Relaxed structures from a DFT study of B on Si's site at the Si core of the basal 30° Shockley partial in SiC (P63mc)

They can include metastable forms and reference structures, such as a clean host or a free molecule. Learned potentials proposed many of the starting structures, and made any amorphous part.

The defect in the perfect supercell (BC448Si447, net moment 1 μB), relaxed in r2SCAN:
896
Lattice="18.6574 -20.1532 -1.5388 18.6574 20.1532 1.5388 0 0 12.3107" pbc="T T T"
Si 17.789 -17.669 -0.024
C 17.775 -15.757 -0.006
Si 16 -15.126 -0.003
Si 21.316 -15.125 -0.003
C 15.995 -13.233 0
C 21.321 -13.232 -0.001
Si 14.218 -12.6 -0.001
Si 19.545 -12.6 -0.001
Si 24.875 -12.597 0
C 14.216 -10.704 0
C 19.546 -10.704 0
C 24.876 -10.702 0
Si 10.662 -10.079 0
Si 15.993 -10.08 0
Si 21.322 -10.08 0
Si 26.653 -10.078 0
C 10.66 -8.189 0
C 15.992 -8.19 0
C 21.323 -8.19 0
C 26.654 -8.189 0
Si 7.105 -7.557 0
Si 12.438 -7.559 0
Si 17.769 -7.559 0
Si 23.1 -7.559 0
Si 28.431 -7.558 0
C 7.104 -5.663 0
C 12.436 -5.664 0
C 17.768 -5.664 0
C 23.1 -5.664 0
C 28.432 -5.663 -0.001
Si 5.325 -5.036 0
Si 10.658 -5.04 0
Si 15.991 -5.04 0
Si 21.323 -5.04 0
Si 26.656 -5.04 -0.001
Si 31.989 -5.038 -0.001
C 10.658 -3.151 0.001
C 15.991 -3.151 0
C 21.323 -3.151 0
C 26.656 -3.151 -0.001
C 31.99 -3.151 -0.001
C 5.325 -3.149 0.001
Si 3.544 -2.512 0
Si 8.879 -2.519 0.001
Si 14.213 -2.52 0
Si 19.546 -2.52 0
Si 24.88 -2.52 -0.001
Si 30.215 -2.519 -0.001
C 3.547 -0.622 0.002
C 8.88 -0.625 0.001
C 14.213 -0.625 0.001
C 19.547 -0.625 0
C 24.88 -0.625 0
C 30.217 -0.625 -0.001
C 35.652 -0.589 -0.002
B 0.018 0.022 0.009
Si 5.319 0 0.002
Si 10.657 -0.002 0.001
Si 15.991 -0.002 0
Si 21.324 -0.001 0
Si 26.659 -0.001 -0.001
Si 32.002 -0.001 -0.001
C 0.826 -0.582 1.437
C 18.658 -18.267 1.538
Si 20.432 -17.638 1.538
C 15.107 -15.742 1.538
C 20.435 -15.742 1.54
Si 18.656 -15.126 1.534
C 13.329 -13.229 1.538
C 18.657 -13.233 1.538
C 23.987 -13.228 1.539
Si 16.882 -12.6 1.538
Si 22.209 -12.599 1.538
C 11.55 -10.702 1.539
C 16.881 -10.704 1.539
C 22.211 -10.703 1.539
Si 13.328 -10.079 1.539
Si 18.657 -10.08 1.539
Si 23.987 -10.079 1.539
C 7.995 -8.189 1.539
C 13.326 -8.19 1.539
C 18.657 -8.19 1.539
C 23.988 -8.19 1.539
C 29.32 -8.189 1.539
Si 9.771 -7.558 1.539
Si 15.103 -7.559 1.539
Si 20.434 -7.559 1.539
Si 25.765 -7.558 1.539
C 9.77 -5.663 1.539
C 15.102 -5.664 1.539
C 20.434 -5.664 1.539
C 25.766 -5.663 1.538
C 31.098 -5.663 1.538
Si 7.992 -5.039 1.539
Si 13.325 -5.04 1.539
Si 18.657 -5.04 1.539
Si 23.989 -5.04 1.538
Si 29.322 -5.039 1.538
C 7.991 -3.15 1.539
C 13.324 -3.151 1.539
C 18.657 -3.151 1.539
C 23.99 -3.151 1.538
C 29.323 -3.151 1.538
Si 6.212 -2.518 1.539
Si 11.546 -2.52 1.539
Si 16.88 -2.52 1.539
Si 22.213 -2.52 1.538
Si 27.547 -2.52 1.538
Si 32.885 -2.516 1.534
C 6.212 -0.624 1.539
C 11.546 -0.625 1.54
C 16.88 -0.625 1.539
C 22.213 -0.625 1.539
C 27.548 -0.625 1.538
C 32.897 -0.624 1.53
Si 2.62 0 1.52
Si 7.989 -0.001 1.54
Si 13.324 -0.002 1.54
Si 18.657 -0.002 1.539
Si 23.991 -0.001 1.538
Si 29.328 -0.001 1.537
Si 34.7 -0.001 1.513
C 2.661 1.887 1.539
C 7.991 1.887 1.54
C 13.324 1.887 1.539
C 18.657 1.887 1.539
C 23.99 1.887 1.538
C 29.323 1.887 1.538
C 34.656 1.886 1.537
Si 4.433 2.517 1.539
Si 9.769 2.519 1.54
Si 15.102 2.518 1.539
Si 20.435 2.518 1.539
Si 25.768 2.518 1.538
Si 31.102 2.518 1.537
C 4.44 4.412 1.539
C 9.77 4.413 1.539
C 15.102 4.413 1.539
C 20.434 4.413 1.538
C 25.766 4.413 1.538
C 31.098 4.412 1.538
Si 7.993 5.037 1.539
Si 13.325 5.037 1.539
Si 18.657 5.037 1.539
Si 23.989 5.037 1.538
Si 29.322 5.036 1.538
C 7.995 6.926 1.539
C 13.326 6.926 1.539
C 18.657 6.925 1.539
C 23.989 6.926 1.538
C 29.32 6.925 1.538
Si 11.549 7.557 1.539
Si 16.88 7.557 1.539
Si 22.211 7.557 1.538
Si 27.543 7.556 1.538
C 11.55 9.452 1.539
C 16.881 9.451 1.539
C 22.211 9.452 1.539
C 27.542 9.451 1.539
Si 13.327 10.077 1.539
Si 18.657 10.077 1.539
Si 23.987 10.077 1.539
C 13.328 11.965 1.538
C 18.657 11.964 1.539
C 23.986 11.966 1.539
Si 15.106 12.598 1.538
Si 20.434 12.598 1.539
C 15.107 14.492 1.538
C 20.433 14.489 1.539
Si 18.657 15.118 1.538
C 18.658 16.99 1.539
Si 16.909 17.674 1.536
Si 0.007 -0.001 3.034
Si 17.774 -17.638 3.075
C 17.771 -15.742 3.077
Si 15.995 -15.119 3.076
Si 21.32 -15.118 3.077
C 15.993 -13.229 3.078
C 21.322 -13.228 3.078
Si 14.217 -12.598 3.077
Si 19.545 -12.6 3.077
Si 24.875 -12.597 3.078
C 14.215 -10.703 3.078
C 19.545 -10.704 3.077
C 24.876 -10.702 3.078
Si 10.662 -10.079 3.078
Si 15.993 -10.08 3.078
Si 21.322 -10.08 3.078
Si 26.653 -10.078 3.078
C 10.66 -8.189 3.078
C 15.992 -8.19 3.078
C 21.323 -8.19 3.078
C 26.654 -8.189 3.077
Si 7.106 -7.557 3.078
Si 12.437 -7.559 3.078
Si 17.769 -7.559 3.078
Si 23.1 -7.559 3.078
Si 28.432 -7.558 3.077
C 7.104 -5.662 3.078
C 12.436 -5.664 3.078
C 17.768 -5.664 3.078
C 23.1 -5.664 3.077
C 28.432 -5.663 3.077
Si 5.325 -5.037 3.077
Si 10.658 -5.04 3.078
Si 15.991 -5.04 3.078
Si 21.323 -5.04 3.077
Si 26.656 -5.039 3.077
Si 31.989 -5.037 3.075
C 10.658 -3.151 3.078
C 15.991 -3.151 3.078
C 21.323 -3.151 3.077
C 26.657 -3.151 3.077
C 5.324 -3.149 3.077
C 31.99 -3.149 3.074
Si 3.542 -2.515 3.073
Si 8.879 -2.519 3.078
Si 14.213 -2.52 3.078
Si 19.546 -2.52 3.078
Si 24.88 -2.52 3.077
Si 30.214 -2.519 3.075
C 3.533 -0.623 3.068
C 8.879 -0.625 3.079
C 14.213 -0.625 3.078
C 19.547 -0.625 3.078
C 24.881 -0.625 3.077
C 30.219 -0.625 3.074
C 35.542 -0.623 3.077
Si 5.314 -0.001 3.074
Si 10.657 -0.001 3.079
Si 15.991 -0.002 3.078
Si 21.324 -0.001 3.078
Si 26.659 -0.001 3.077
Si 32.004 -0.001 3.071
C 5.325 1.887 3.078
C 10.658 1.887 3.078
C 15.991 1.887 3.078
C 21.324 1.887 3.077
C 26.657 1.887 3.077
C 31.991 1.887 3.075
Si 7.102 2.518 3.078
Si 12.435 2.519 3.078
Si 17.768 2.518 3.078
Si 23.101 2.518 3.077
Si 28.435 2.518 3.077
Si 33.772 2.515 3.073
C 7.105 4.412 3.078
C 12.436 4.413 3.078
C 17.768 4.413 3.078
C 23.1 4.413 3.077
C 28.433 4.413 3.077
Si 5.326 5.036 3.077
Si 10.659 5.037 3.078
Si 15.991 5.037 3.078
Si 21.323 5.037 3.077
Si 26.656 5.037 3.077
Si 31.989 5.035 3.076
C 10.66 6.926 3.078
C 15.992 6.926 3.078
C 21.323 6.926 3.077
C 26.654 6.926 3.077
Si 8.883 7.557 3.078
Si 14.215 7.557 3.078
Si 19.546 7.557 3.078
Si 24.877 7.557 3.077
Si 30.209 7.556 3.077
C 8.884 9.451 3.078
C 14.215 9.452 3.078
C 19.546 9.452 3.078
C 24.876 9.452 3.077
Si 10.662 10.076 3.078
Si 15.993 10.077 3.078
Si 21.322 10.076 3.078
Si 26.653 10.075 3.078
C 15.993 11.964 3.077
C 21.322 11.964 3.078
Si 12.44 12.596 3.077
Si 17.77 12.598 3.078
Si 23.097 12.598 3.078
C 17.77 14.489 3.077
C 23.095 14.493 3.078
Si 15.998 15.123 3.073
Si 21.315 15.124 3.076
C 16.002 17.01 3.071
C 21.312 17.012 3.075
Si 19.528 17.678 3.052
C 18.658 -18.266 4.617
Si 20.433 -17.636 4.618
C 15.106 -15.741 4.616
C 20.434 -15.74 4.617
Si 18.657 -15.119 4.617
C 13.328 -13.228 4.616
C 18.657 -13.229 4.617
C 23.987 -13.228 4.617
Si 16.881 -12.599 4.616
Si 22.209 -12.598 4.617
C 11.55 -10.702 4.616
C 16.881 -10.703 4.617
C 22.211 -10.702 4.617
Si 13.327 -10.079 4.617
Si 18.658 -10.08 4.617
Si 23.988 -10.078 4.617
C 7.995 -8.189 4.616
C 13.326 -8.19 4.617
C 18.657 -8.19 4.617
C 23.988 -8.189 4.616
C 29.32 -8.189 4.616
Si 9.771 -7.558 4.617
Si 15.103 -7.559 4.617
Si 20.434 -7.559 4.617
Si 25.766 -7.558 4.616
C 9.77 -5.663 4.617
C 15.102 -5.664 4.617
C 20.434 -5.664 4.616
C 25.767 -5.663 4.616
C 31.099 -5.662 4.615
Si 7.992 -5.039 4.617
Si 13.325 -5.04 4.617
Si 18.657 -5.04 4.616
Si 23.989 -5.04 4.616
Si 29.322 -5.039 4.615
C 7.991 -3.15 4.617
C 13.324 -3.151 4.617
C 18.657 -3.151 4.617
C 23.99 -3.151 4.616
C 29.323 -3.15 4.615
Si 6.211 -2.518 4.616
Si 11.546 -2.52 4.617
Si 16.88 -2.52 4.617
Si 22.213 -2.52 4.616
Si 27.547 -2.52 4.615
Si 32.878 -2.518 4.614
C 0.885 -0.623 4.603
C 6.208 -0.624 4.615
C 11.546 -0.625 4.618
C 16.88 -0.625 4.617
C 22.214 -0.625 4.616
C 27.549 -0.625 4.615
C 32.879 -0.625 4.615
Si 2.658 -0.001 4.614
Si 7.987 -0.001 4.617
Si 13.324 -0.002 4.617
Si 18.658 -0.002 4.617
Si 23.992 -0.001 4.616
Si 29.329 -0.001 4.614
Si 34.66 0 4.613
C 2.663 1.888 4.618
C 7.991 1.887 4.617
C 13.324 1.887 4.617
C 18.657 1.887 4.617
C 23.99 1.887 4.616
C 29.324 1.887 4.615
C 34.653 1.887 4.616
Si 4.438 2.518 4.617
Si 9.769 2.518 4.617
Si 15.102 2.518 4.617
Si 20.435 2.518 4.616
Si 25.768 2.518 4.616
Si 31.103 2.517 4.615
C 4.441 4.413 4.617
C 9.77 4.413 4.617
C 15.102 4.413 4.617
C 20.434 4.413 4.616
C 25.767 4.413 4.616
C 31.099 4.412 4.615
Si 7.993 5.037 4.617
Si 13.325 5.037 4.617
Si 18.657 5.037 4.616
Si 23.989 5.037 4.616
Si 29.322 5.036 4.615
C 7.995 6.926 4.617
C 13.326 6.926 4.617
C 18.657 6.926 4.617
C 23.989 6.926 4.616
C 29.32 6.925 4.616
Si 11.549 7.557 4.617
Si 16.88 7.558 4.616
Si 22.212 7.557 4.616
Si 27.543 7.556 4.616
C 11.55 9.452 4.617
C 16.881 9.452 4.616
C 22.211 9.452 4.616
C 27.542 9.451 4.616
Si 13.327 10.077 4.616
Si 18.658 10.077 4.617
Si 23.988 10.076 4.616
C 13.328 11.965 4.616
C 18.658 11.964 4.616
C 23.987 11.965 4.616
Si 15.106 12.599 4.615
Si 20.434 12.598 4.616
C 15.107 14.493 4.614
C 20.433 14.492 4.616
Si 18.659 15.124 4.611
C 18.66 17.012 4.609
Si 16.884 17.641 4.612
Si 19.543 17.639 6.149
Si 17.773 -17.639 6.16
C 17.77 -15.742 6.156
Si 15.995 -15.119 6.156
Si 21.32 -15.118 6.157
C 15.993 -13.229 6.155
C 21.322 -13.229 6.156
Si 14.217 -12.598 6.155
Si 19.544 -12.6 6.157
Si 24.875 -12.597 6.156
C 14.215 -10.703 6.155
C 19.545 -10.704 6.156
C 24.876 -10.702 6.156
Si 10.662 -10.078 6.156
Si 15.993 -10.08 6.156
Si 21.322 -10.08 6.156
Si 26.653 -10.078 6.156
C 10.66 -8.189 6.155
C 15.992 -8.19 6.155
C 21.323 -8.19 6.155
C 26.654 -8.189 6.155
Si 7.106 -7.558 6.156
Si 12.437 -7.559 6.156
Si 17.769 -7.559 6.155
Si 23.1 -7.559 6.155
Si 28.432 -7.557 6.155
C 7.105 -5.663 6.156
C 12.436 -5.664 6.156
C 17.768 -5.664 6.155
C 23.1 -5.664 6.155
C 28.433 -5.663 6.155
Si 5.327 -5.038 6.155
Si 10.658 -5.04 6.156
Si 15.991 -5.04 6.155
Si 21.323 -5.04 6.155
Si 26.656 -5.039 6.155
Si 31.988 -5.038 6.154
C 5.326 -3.15 6.156
C 10.657 -3.151 6.156
C 15.991 -3.151 6.156
C 21.324 -3.151 6.155
C 26.657 -3.15 6.155
C 31.988 -3.15 6.154
Si 3.547 -2.518 6.156
Si 8.878 -2.519 6.156
Si 14.213 -2.52 6.156
Si 19.546 -2.52 6.155
Si 24.88 -2.52 6.155
Si 30.212 -2.519 6.154
C 3.547 -0.624 6.157
C 8.876 -0.625 6.157
C 14.213 -0.625 6.156
C 19.547 -0.625 6.155
C 24.881 -0.625 6.155
C 30.214 -0.625 6.154
C 35.54 -0.624 6.155
Si 0.003 -0.001 6.156
Si 5.322 -0.001 6.157
Si 10.655 -0.001 6.156
Si 15.991 -0.002 6.156
Si 21.324 -0.001 6.155
Si 26.66 -0.001 6.155
Si 31.993 -0.001 6.155
C 5.327 1.888 6.157
C 10.657 1.887 6.156
C 15.991 1.887 6.156
C 21.324 1.887 6.155
C 26.658 1.887 6.154
C 31.989 1.887 6.154
Si 7.103 2.518 6.157
Si 12.435 2.518 6.156
Si 17.768 2.518 6.155
Si 23.101 2.518 6.155
Si 28.436 2.518 6.155
Si 33.767 2.518 6.155
C 7.105 4.413 6.156
C 12.436 4.413 6.156
C 17.768 4.413 6.155
C 23.1 4.413 6.155
C 28.433 4.412 6.155
Si 5.328 5.037 6.156
Si 10.659 5.037 6.156
Si 15.991 5.037 6.155
Si 21.323 5.037 6.155
Si 26.656 5.037 6.155
Si 31.988 5.036 6.154
C 10.66 6.926 6.156
C 15.992 6.926 6.155
C 21.323 6.926 6.155
C 26.655 6.925 6.155
Si 8.883 7.557 6.156
Si 14.215 7.558 6.155
Si 19.546 7.557 6.155
Si 24.877 7.557 6.155
Si 30.209 7.556 6.155
C 8.884 9.452 6.155
C 14.216 9.452 6.155
C 19.546 9.452 6.155
C 24.876 9.452 6.155
Si 10.662 10.076 6.155
Si 15.993 10.077 6.155
Si 21.322 10.077 6.155
Si 26.653 10.075 6.155
C 15.993 11.966 6.155
C 21.322 11.965 6.155
Si 12.44 12.597 6.155
Si 17.771 12.599 6.154
Si 23.098 12.596 6.155
C 17.772 14.494 6.153
C 23.098 14.49 6.155
Si 15.995 15.117 6.153
Si 21.32 15.117 6.154
C 15.996 17.004 6.154
C 21.32 17.003 6.155
C 18.657 -18.267 7.695
Si 20.431 -17.639 7.698
C 15.107 -15.742 7.694
C 20.435 -15.743 7.694
Si 18.656 -15.126 7.7
C 13.328 -13.229 7.694
C 18.657 -13.233 7.696
C 23.987 -13.228 7.695
Si 16.882 -12.6 7.695
Si 22.209 -12.599 7.696
C 11.55 -10.702 7.694
C 16.881 -10.704 7.694
C 22.211 -10.703 7.695
Si 13.327 -10.079 7.694
Si 18.657 -10.08 7.695
Si 23.987 -10.079 7.695
C 7.995 -8.189 7.694
C 13.326 -8.19 7.694
C 18.657 -8.19 7.694
C 23.988 -8.19 7.694
C 29.32 -8.189 7.694
Si 9.771 -7.558 7.695
Si 15.103 -7.559 7.694
Si 20.434 -7.559 7.694
Si 25.766 -7.558 7.694
C 9.77 -5.663 7.695
C 15.102 -5.664 7.694
C 20.434 -5.664 7.694
C 25.767 -5.663 7.694
C 31.099 -5.662 7.694
Si 7.992 -5.039 7.695
Si 13.325 -5.04 7.694
Si 18.657 -5.04 7.694
Si 23.989 -5.04 7.694
Si 29.322 -5.039 7.694
C 7.991 -3.15 7.695
C 13.324 -3.151 7.695
C 18.657 -3.151 7.694
C 23.99 -3.151 7.694
C 29.323 -3.15 7.694
Si 6.211 -2.519 7.696
Si 11.546 -2.52 7.695
Si 16.88 -2.52 7.694
Si 22.213 -2.52 7.694
Si 27.547 -2.52 7.694
Si 32.878 -2.518 7.694
C 0.884 -0.623 7.708
C 6.208 -0.624 7.699
C 11.546 -0.625 7.695
C 16.88 -0.625 7.694
C 22.214 -0.625 7.694
C 27.549 -0.625 7.694
C 32.879 -0.625 7.694
Si 2.657 -0.001 7.701
Si 7.987 -0.001 7.697
Si 13.324 -0.002 7.695
Si 18.658 -0.002 7.694
Si 23.992 -0.001 7.694
Si 29.328 -0.001 7.695
Si 34.659 0 7.698
C 2.663 1.888 7.695
C 7.991 1.887 7.696
C 13.324 1.887 7.695
C 18.657 1.887 7.694
C 23.991 1.887 7.694
C 29.324 1.887 7.694
C 34.652 1.887 7.693
Si 4.437 2.518 7.696
Si 9.768 2.518 7.695
Si 15.102 2.518 7.694
Si 20.435 2.518 7.694
Si 25.768 2.518 7.694
Si 31.102 2.517 7.695
C 4.441 4.413 7.695
C 9.77 4.413 7.695
C 15.102 4.413 7.694
C 20.434 4.413 7.694
C 25.767 4.413 7.693
C 31.099 4.412 7.694
Si 7.993 5.037 7.695
Si 13.325 5.037 7.694
Si 18.657 5.037 7.694
Si 23.989 5.037 7.694
Si 29.322 5.036 7.694
C 7.995 6.926 7.695
C 13.326 6.926 7.694
C 18.657 6.926 7.694
C 23.989 6.926 7.694
C 29.32 6.925 7.694
Si 11.549 7.557 7.694
Si 16.88 7.558 7.694
Si 22.211 7.557 7.694
Si 27.543 7.556 7.694
C 11.55 9.452 7.694
C 16.881 9.452 7.694
C 22.211 9.452 7.694
C 27.542 9.451 7.694
Si 13.327 10.077 7.694
Si 18.657 10.078 7.694
Si 23.988 10.076 7.694
C 13.328 11.965 7.694
C 18.657 11.966 7.694
C 23.987 11.964 7.694
Si 15.106 12.598 7.694
Si 20.434 12.597 7.694
C 15.107 14.491 7.693
C 20.434 14.491 7.694
Si 18.658 15.119 7.694
C 18.659 17.006 7.694
Si 16.883 17.636 7.693
C 17.775 -15.758 9.24
Si 16 -15.127 9.234
Si 21.316 -15.125 9.237
C 15.995 -13.233 9.233
C 21.321 -13.232 9.235
Si 14.218 -12.6 9.233
Si 19.545 -12.601 9.234
Si 24.875 -12.597 9.234
C 14.216 -10.704 9.233
C 19.546 -10.704 9.233
C 24.876 -10.702 9.233
Si 10.662 -10.079 9.233
Si 15.993 -10.08 9.233
Si 21.322 -10.08 9.233
Si 26.653 -10.078 9.233
C 10.66 -8.189 9.233
C 15.992 -8.19 9.233
C 21.323 -8.19 9.233
C 26.654 -8.189 9.233
Si 7.105 -7.557 9.233
Si 12.437 -7.559 9.233
Si 17.769 -7.56 9.233
Si 23.1 -7.559 9.233
Si 28.432 -7.558 9.233
C 7.104 -5.662 9.234
C 12.436 -5.664 9.233
C 17.768 -5.664 9.233
C 23.1 -5.664 9.233
C 28.432 -5.663 9.232
Si 5.325 -5.037 9.234
Si 10.658 -5.04 9.233
Si 15.991 -5.04 9.233
Si 21.323 -5.04 9.233
Si 26.656 -5.039 9.232
Si 31.989 -5.037 9.233
C 10.658 -3.151 9.234
C 15.991 -3.151 9.233
C 21.324 -3.151 9.233
C 26.657 -3.151 9.232
C 5.324 -3.149 9.235
C 31.99 -3.149 9.234
Si 3.541 -2.515 9.238
Si 8.879 -2.519 9.234
Si 14.213 -2.52 9.233
Si 19.546 -2.52 9.233
Si 24.88 -2.52 9.232
Si 30.214 -2.519 9.233
C 3.532 -0.624 9.246
C 8.879 -0.625 9.234
C 14.213 -0.625 9.233
C 19.547 -0.625 9.233
C 24.881 -0.625 9.233
C 30.219 -0.625 9.235
C 35.54 -0.623 9.232
Si 5.313 -0.001 9.241
Si 10.657 -0.001 9.234
Si 15.991 -0.002 9.233
Si 21.324 -0.001 9.233
Si 26.659 -0.001 9.233
Si 32.003 -0.001 9.239
C 5.324 1.887 9.236
C 10.658 1.887 9.234
C 15.991 1.887 9.233
C 21.324 1.887 9.233
C 26.657 1.887 9.232
C 31.991 1.887 9.233
Si 7.101 2.518 9.235
Si 12.435 2.519 9.234
Si 17.768 2.518 9.233
Si 23.101 2.518 9.233
Si 28.435 2.518 9.233
Si 33.771 2.515 9.237
C 7.105 4.412 9.234
C 12.436 4.413 9.233
C 17.768 4.413 9.233
C 23.1 4.413 9.232
C 28.433 4.413 9.232
Si 5.326 5.036 9.234
Si 10.659 5.037 9.233
Si 15.991 5.037 9.233
Si 21.323 5.037 9.232
Si 26.656 5.037 9.232
Si 31.989 5.035 9.233
C 10.66 6.926 9.233
C 15.992 6.926 9.233
C 21.323 6.926 9.233
C 26.654 6.925 9.233
Si 8.883 7.557 9.233
Si 14.215 7.558 9.233
Si 19.546 7.557 9.233
Si 24.877 7.557 9.233
Si 30.209 7.556 9.233
C 8.884 9.452 9.233
C 14.216 9.452 9.233
C 19.546 9.452 9.233
C 24.876 9.452 9.233
Si 10.662 10.076 9.233
Si 15.993 10.078 9.233
Si 21.322 10.077 9.233
Si 26.653 10.075 9.233
C 15.993 11.966 9.233
C 21.322 11.965 9.233
Si 12.44 12.597 9.233
Si 17.77 12.599 9.234
Si 23.098 12.596 9.233
C 17.771 14.494 9.234
C 23.098 14.49 9.233
Si 15.995 15.117 9.233
Si 21.32 15.116 9.234
C 15.995 17.004 9.233
C 21.32 17.003 9.234
Si 19.542 17.639 9.238
Si 17.788 -17.671 9.26
Si 0.005 -0.001 9.28
C 18.658 -18.384 10.772
Si 20.404 -17.667 10.774
C 20.427 -15.756 10.773
C 15.106 -15.743 10.772
Si 18.657 -15.124 10.772
C 13.329 -13.229 10.772
C 18.658 -13.231 10.772
C 23.987 -13.228 10.772
Si 16.882 -12.601 10.772
Si 22.209 -12.599 10.772
C 11.55 -10.702 10.772
C 16.881 -10.704 10.772
C 22.211 -10.703 10.772
Si 13.328 -10.08 10.772
Si 18.657 -10.081 10.772
Si 23.987 -10.079 10.772
C 7.995 -8.189 10.772
C 13.326 -8.19 10.772
C 18.657 -8.191 10.772
C 23.988 -8.19 10.772
C 29.32 -8.189 10.772
Si 9.771 -7.558 10.772
Si 15.103 -7.56 10.772
Si 20.434 -7.559 10.772
Si 25.765 -7.558 10.772
C 9.77 -5.663 10.772
C 15.102 -5.664 10.772
C 20.434 -5.664 10.772
C 25.766 -5.663 10.771
C 31.098 -5.663 10.771
Si 7.992 -5.039 10.772
Si 13.325 -5.04 10.772
Si 18.657 -5.04 10.772
Si 23.989 -5.04 10.771
Si 29.322 -5.039 10.771
C 7.991 -3.15 10.773
C 13.324 -3.151 10.772
C 18.657 -3.151 10.772
C 23.99 -3.151 10.771
C 29.323 -3.151 10.771
Si 6.212 -2.518 10.773
Si 11.546 -2.52 10.772
Si 16.88 -2.52 10.772
Si 22.213 -2.52 10.771
Si 27.547 -2.52 10.771
Si 32.885 -2.516 10.774
C 6.212 -0.625 10.774
C 11.546 -0.625 10.773
C 16.88 -0.625 10.772
C 22.213 -0.625 10.772
C 27.548 -0.625 10.771
C 32.896 -0.624 10.778
Si 2.619 -0.001 10.797
Si 7.989 -0.001 10.774
Si 13.324 -0.002 10.773
Si 18.658 -0.002 10.772
Si 23.991 -0.001 10.771
Si 29.328 -0.001 10.772
Si 34.699 -0.002 10.798
C 2.66 1.886 10.774
C 7.991 1.887 10.773
C 13.324 1.887 10.772
C 18.657 1.887 10.772
C 23.99 1.887 10.771
C 29.323 1.887 10.771
C 34.654 1.886 10.772
Si 4.433 2.516 10.776
Si 9.769 2.519 10.773
Si 15.102 2.519 10.772
Si 20.435 2.518 10.772
Si 25.768 2.518 10.771
Si 31.102 2.517 10.772
C 4.439 4.411 10.773
C 9.77 4.413 10.773
C 15.102 4.413 10.772
C 20.434 4.413 10.771
C 25.767 4.413 10.771
C 31.098 4.412 10.771
Si 7.992 5.037 10.772
Si 13.325 5.037 10.772
Si 18.657 5.037 10.772
Si 23.989 5.037 10.771
Si 29.322 5.036 10.771
C 7.995 6.926 10.772
C 13.326 6.926 10.772
C 18.657 6.926 10.772
C 23.989 6.926 10.771
C 29.32 6.925 10.772
Si 11.549 7.557 10.772
Si 16.88 7.558 10.772
Si 22.211 7.557 10.771
Si 27.543 7.556 10.771
C 11.55 9.452 10.772
C 16.881 9.452 10.772
C 22.211 9.452 10.772
C 27.542 9.451 10.772
Si 13.327 10.077 10.772
Si 18.658 10.077 10.772
Si 23.987 10.076 10.772
C 13.328 11.965 10.772
C 18.658 11.964 10.772
C 23.987 11.965 10.772
Si 15.106 12.599 10.773
Si 20.433 12.598 10.773
C 15.107 14.493 10.773
C 20.433 14.492 10.773
Si 18.658 15.124 10.776
C 18.66 17.011 10.779
Si 16.883 17.64 10.773
C 0.826 -0.586 10.871
C 5.325 1.887 12.312
C 10.658 1.887 12.311
C 15.991 1.887 12.311
C 21.324 1.887 12.31
C 26.657 1.887 12.31
C 31.989 1.887 12.31
Si 7.102 2.519 12.312
Si 12.436 2.519 12.311
Si 17.768 2.518 12.311
Si 23.101 2.518 12.31
Si 28.435 2.518 12.31
Si 33.771 2.514 12.31
C 7.105 4.413 12.311
C 12.436 4.413 12.311
C 17.768 4.413 12.311
C 23.1 4.413 12.31
C 28.432 4.413 12.31
Si 5.326 5.036 12.311
Si 10.659 5.037 12.311
Si 15.991 5.037 12.311
Si 21.323 5.037 12.31
Si 26.656 5.037 12.31
Si 31.989 5.035 12.31
C 10.66 6.926 12.311
C 15.992 6.926 12.311
C 21.323 6.926 12.31
C 26.654 6.926 12.31
Si 8.883 7.557 12.311
Si 14.215 7.557 12.311
Si 19.546 7.557 12.31
Si 24.877 7.557 12.31
Si 30.209 7.555 12.31
C 8.884 9.451 12.311
C 14.215 9.452 12.311
C 19.546 9.452 12.31
C 24.876 9.452 12.311
Si 10.662 10.076 12.311
Si 15.993 10.077 12.311
Si 21.322 10.076 12.311
Si 26.653 10.075 12.311
C 15.993 11.964 12.31
C 21.322 11.964 12.31
Si 12.44 12.596 12.31
Si 17.77 12.598 12.31
Si 23.097 12.598 12.311
C 17.77 14.489 12.31
C 23.095 14.493 12.311
Si 15.998 15.123 12.313
Si 21.315 15.123 12.312
C 16.002 17.01 12.315
C 21.312 17.011 12.314
Si 19.527 17.676 12.333
